Relaxed structures: R3m InSe(0001) on Fm-3m Cs2TeCl6(110)

11 cells of InSe(0001) on 2 of Cs2TeCl6(110), with [41-50] along [001]; the film is strained by +2.7% and −3.7% in the plane and +0.3% along its normal. The learned potential PET-MAD placed the film on the substrate, for up to three pairs of terminations. DFT then relaxed up to 6 Å on each side of the interface, with the rest of the substrate held and the rest of the film rigid, and the same atoms of each slab alone.

The interface (60 Cl, 20 Cs, 66 In, 66 Se and 10 Te atoms), relaxed in r2SCAN+rVV10:
222
Lattice="0 10.3828 0 -14.6835 0 0 0 0 57.6" pbc="T T F"
Cl -12.825 0 7.2
Cl -9.197 0.002 7.202
Cl -5.484 0 7.2
Cl -1.855 0.002 7.202
Te -14.682 -0.001 8.902
Te -7.34 -0.001 8.902
Cl -7.343 2.558 8.971
Cl -0.001 2.558 8.971
Cl -7.346 7.821 8.962
Cl -0.004 7.821 8.962
Cs -11.009 2.466 9.071
Cs -3.667 2.466 9.071
Cs -11.008 7.914 9.062
Cs -3.667 7.914 9.062
Cl -12.803 5.19 10.811
Cl -9.227 5.191 10.805
Cl -5.461 5.19 10.811
Cl -1.885 5.191 10.805
Cl -12.893 10.376 10.787
Cl -9.13 10.378 10.787
Cl -5.551 10.376 10.787
Cl -1.788 10.378 10.787
Cl -11.013 2.641 12.649
Cs -7.342 2.596 12.649
Cl -3.671 2.641 12.649
Cs 0 2.596 12.649
Te -11.013 5.191 12.649
Te -3.671 5.191 12.649
Cl -11.013 7.742 12.649
Cl -3.671 7.742 12.649
Cs -7.342 7.787 12.649
Cs 0 7.787 12.649
Cl -12.88 0 14.517
Cl -9.145 0 14.517
Cl -5.539 0 14.517
Cl -1.803 0 14.517
Cl -12.816 5.191 14.452
Cl -9.209 5.191 14.452
Cl -5.474 5.191 14.452
Cl -1.868 5.191 14.452
Te -7.342 0 16.32
Te 0 0 16.32
Cs -11.013 2.596 16.32
Cl -7.342 2.55 16.32
Cs -3.671 2.596 16.32
Cl 0 2.55 16.32
Cs -11.013 7.787 16.32
Cl -7.342 7.833 16.32
Cs -3.671 7.787 16.32
Cl 0 7.833 16.32
Cl -12.88 0 18.123
Cl -9.145 0 18.123
Cl -5.539 0 18.123
Cl -1.803 0 18.123
Cl -12.816 5.191 18.188
Cl -9.209 5.191 18.188
Cl -5.474 5.191 18.188
Cl -1.868 5.191 18.188
Cl -11.019 2.644 19.988
Cs -7.351 2.586 19.996
Cl -3.676 2.645 19.972
Cs 0.001 2.584 19.996
Te -11.015 5.194 19.996
Te -3.673 5.194 19.987
Cl -11.017 7.745 19.987
Cl -3.673 7.744 19.968
Cs -7.351 7.805 19.999
Cs -0.001 7.803 20.006
Cl -12.893 0.009 21.829
Cl -9.173 0.008 21.814
Cl -5.56 0.004 21.767
Cl -1.811 0.009 21.773
Cl -12.809 5.198 21.828
Cl -9.229 5.194 21.832
Cl -5.474 5.198 21.816
Cl -1.879 5.194 21.822
Te -7.344 0.002 23.648
Cs -11.026 2.507 23.618
Cs -3.7 2.527 23.57
Cl -7.35 2.562 23.644
Cl -0.028 2.571 23.636
Cl -7.355 7.827 23.63
Cs -11.032 7.897 23.615
Cs -3.677 7.873 23.564
Te -0.039 0.016 23.662
Cl -0.025 7.837 23.656
Cl -1.956 0.032 25.296
Cl -5.442 10.364 25.291
Cl -12.889 0.031 25.389
Cl -9.177 0.001 25.375
Se -3.025 1.998 28.127
Se -13.694 2.926 28.104
Se -9.7 3.873 28.125
Se -5.689 4.817 28.122
Se -1.692 5.762 28.124
Se -12.357 6.713 28.122
Se -8.357 7.658 28.118
Se -4.34 8.582 28.147
Se -11.028 0.095 28.21
Se -7.033 1.064 28.168
Se -0.339 9.506 28.184
In -4.787 0.47 29.404
In -0.777 1.406 29.394
In -11.472 2.371 29.426
In -7.459 3.312 29.424
In -3.453 4.244 29.417
In -14.127 5.176 29.393
In -10.115 6.138 29.405
In -6.123 7.072 29.407
In -2.114 8.006 29.438
In -12.795 8.948 29.448
In -8.772 9.904 29.429
In -4.783 0.462 32.195
In -0.781 1.409 32.191
In -11.461 2.355 32.208
In -7.456 3.3 32.207
In -3.451 4.24 32.204
In -14.129 5.183 32.193
In -10.125 6.127 32.198
In -6.121 7.07 32.198
In -2.117 8.012 32.211
In -12.792 8.955 32.215
In -8.787 9.899 32.205
Se -11.03 0.095 33.477
Se -7.025 1.039 33.477
Se -3.021 1.983 33.477
Se -13.699 2.927 33.477
Se -9.695 3.871 33.477
Se -5.69 4.814 33.477
Se -1.686 5.758 33.477
Se -12.365 6.702 33.477
Se -8.36 7.646 33.477
Se -4.355 8.59 33.477
Se -0.351 9.534 33.477
Se -13.257 0.711 36.588
Se -9.253 1.655 36.588
Se -5.248 2.599 36.588
Se -1.244 3.542 36.588
Se -11.922 4.486 36.588
Se -7.918 5.43 36.588
Se -3.913 6.374 36.588
Se -14.592 7.318 36.588
Se -10.588 8.262 36.588
Se -6.583 9.206 36.588
Se -2.578 10.15 36.588
In -11.017 0.134 37.867
In -7.013 1.078 37.867
In -3.008 2.022 37.867
In -13.687 2.966 37.867
In -9.683 3.91 37.867
In -5.678 4.854 37.867
In -1.673 5.798 37.867
In -12.352 6.742 37.867
In -8.348 7.686 37.867
In -4.343 8.629 37.867
In -0.339 9.573 37.867
In -11.016 0.145 40.655
In -7.011 1.089 40.655
In -3.007 2.033 40.655
In -13.686 2.977 40.655
In -9.681 3.921 40.655
In -5.676 4.864 40.655
In -1.672 5.808 40.655
In -12.351 6.752 40.655
In -8.346 7.696 40.655
In -4.342 8.64 40.655
In -0.337 9.584 40.655
Se -13.255 0.724 41.934
Se -9.25 1.668 41.934
Se -5.245 2.612 41.934
Se -1.241 3.556 41.934
Se -11.92 4.5 41.934
Se -7.915 5.444 41.934
Se -3.91 6.388 41.934
Se -14.589 7.332 41.934
Se -10.585 8.275 41.934
Se -6.58 9.219 41.934
Se -2.575 10.163 41.934
Se -4.803 0.396 45.045
Se -0.799 1.34 45.045
Se -11.477 2.284 45.045
Se -7.473 3.228 45.045
Se -3.468 4.172 45.045
Se -14.147 5.115 45.045
Se -10.143 6.059 45.045
Se -6.138 7.003 45.045
Se -2.133 7.947 45.045
Se -12.812 8.891 45.045
Se -8.808 9.835 45.045
In -13.242 0.764 46.323
In -9.238 1.708 46.323
In -5.233 2.651 46.323
In -1.228 3.595 46.323
In -11.907 4.539 46.323
In -7.903 5.483 46.323
In -3.898 6.427 46.323
In -14.577 7.371 46.323
In -10.572 8.315 46.323
In -6.568 9.259 46.323
In -2.563 10.203 46.323
In -13.239 0.763 49.113
In -9.234 1.707 49.113
In -5.23 2.651 49.113
In -1.225 3.595 49.113
In -11.904 4.539 49.113
In -7.899 5.482 49.113
In -3.895 6.426 49.113
In -14.574 7.37 49.113
In -10.569 8.314 49.113
In -6.564 9.258 49.113
In -2.56 10.202 49.113
Se -4.799 0.398 50.395
Se -0.794 1.342 50.395
Se -11.473 2.286 50.395
Se -7.468 3.23 50.395
Se -3.464 4.174 50.395
Se -14.143 5.118 50.395
Se -10.138 6.062 50.395
Se -6.133 7.006 50.395
Se -2.129 7.95 50.395
Se -12.808 8.893 50.395
Se -8.803 9.837 50.395

The strained slab of R3m InSe(0001) alone (66 In and 66 Se atoms), relaxed in r2SCAN+rVV10:
132
Lattice="0 10.3828 0 -14.6835 0 0 0 0 35.84" pbc="T T F"
Se -11.029 0.097 6.786
Se -7.025 1.04 6.787
Se -3.019 1.982 6.787
Se -13.698 2.929 6.787
Se -9.695 3.873 6.786
Se -5.69 4.816 6.787
Se -1.687 5.759 6.787
Se -12.364 6.703 6.787
Se -8.36 7.647 6.787
Se -4.354 8.591 6.786
Se -0.351 9.536 6.787
In -4.786 0.463 8.068
In -0.78 1.408 8.068
In -11.46 2.351 8.068
In -7.456 3.295 8.068
In -3.451 4.237 8.068
In -14.131 5.184 8.069
In -10.126 6.128 8.069
In -6.12 7.071 8.069
In -2.115 8.015 8.068
In -12.794 8.959 8.068
In -8.791 9.903 8.068
In -4.79 0.464 10.86
In -0.785 1.408 10.86
In -11.464 2.352 10.86
In -7.46 3.296 10.86
In -3.456 4.239 10.86
In -14.135 5.184 10.861
In -10.129 6.127 10.86
In -6.125 7.072 10.86
In -2.12 8.015 10.86
In -12.799 8.959 10.86
In -8.794 9.903 10.86
Se -11.036 0.097 12.136
Se -7.031 1.041 12.136
Se -3.027 1.984 12.136
Se -13.706 2.928 12.136
Se -9.701 3.872 12.136
Se -5.696 4.816 12.136
Se -1.692 5.76 12.136
Se -12.371 6.704 12.136
Se -8.366 7.648 12.136
Se -4.362 8.592 12.136
Se -0.357 9.536 12.136
Se -13.263 0.712 15.247
Se -9.259 1.656 15.247
Se -5.254 2.6 15.247
Se -1.25 3.544 15.247
Se -11.928 4.488 15.247
Se -7.924 5.432 15.247
Se -3.919 6.376 15.247
Se -14.598 7.319 15.247
Se -10.594 8.263 15.247
Se -6.589 9.207 15.247
Se -2.584 10.151 15.247
In -11.024 0.136 16.525
In -7.019 1.08 16.525
In -3.014 2.024 16.525
In -13.693 2.968 16.525
In -9.689 3.911 16.525
In -5.684 4.855 16.525
In -1.679 5.799 16.525
In -12.358 6.743 16.525
In -8.354 7.687 16.525
In -4.349 8.631 16.525
In -0.345 9.575 16.525
In -11.022 0.147 19.314
In -7.017 1.091 19.314
In -3.013 2.034 19.314
In -13.692 2.978 19.314
In -9.687 3.922 19.314
In -5.683 4.866 19.314
In -1.678 5.81 19.314
In -12.357 6.754 19.314
In -8.352 7.698 19.314
In -4.348 8.642 19.314
In -0.343 9.586 19.314
Se -13.261 0.726 20.592
Se -9.256 1.67 20.592
Se -5.251 2.614 20.592
Se -1.247 3.558 20.592
Se -11.926 4.501 20.592
Se -7.921 5.445 20.592
Se -3.916 6.389 20.592
Se -14.595 7.333 20.592
Se -10.591 8.277 20.592
Se -6.586 9.221 20.592
Se -2.582 10.165 20.592
Se -4.809 0.398 23.703
Se -0.805 1.341 23.703
Se -11.484 2.285 23.703
Se -7.479 3.229 23.703
Se -3.474 4.173 23.703
Se -14.153 5.117 23.703
Se -10.149 6.061 23.703
Se -6.144 7.005 23.703
Se -2.139 7.949 23.703
Se -12.819 8.893 23.703
Se -8.814 9.837 23.703
In -13.248 0.765 24.982
In -9.244 1.709 24.982
In -5.239 2.653 24.982
In -1.234 3.597 24.982
In -11.913 4.541 24.982
In -7.909 5.485 24.982
In -3.904 6.428 24.982
In -14.583 7.372 24.982
In -10.579 8.316 24.982
In -6.574 9.26 24.982
In -2.569 10.204 24.982
In -13.245 0.765 27.772
In -9.24 1.708 27.772
In -5.236 2.652 27.772
In -1.231 3.596 27.772
In -11.91 4.54 27.772
In -7.905 5.484 27.772
In -3.901 6.428 27.772
In -14.58 7.372 27.772
In -10.575 8.316 27.772
In -6.571 9.26 27.772
In -2.566 10.204 27.772
Se -4.805 0.4 29.054
Se -0.8 1.344 29.054
Se -11.479 2.288 29.054
Se -7.474 3.232 29.054
Se -3.47 4.176 29.054
Se -14.149 5.12 29.054
Se -10.144 6.063 29.054
Se -6.139 7.007 29.054
Se -2.135 7.951 29.054
Se -12.814 8.895 29.054
Se -8.809 9.839 29.054
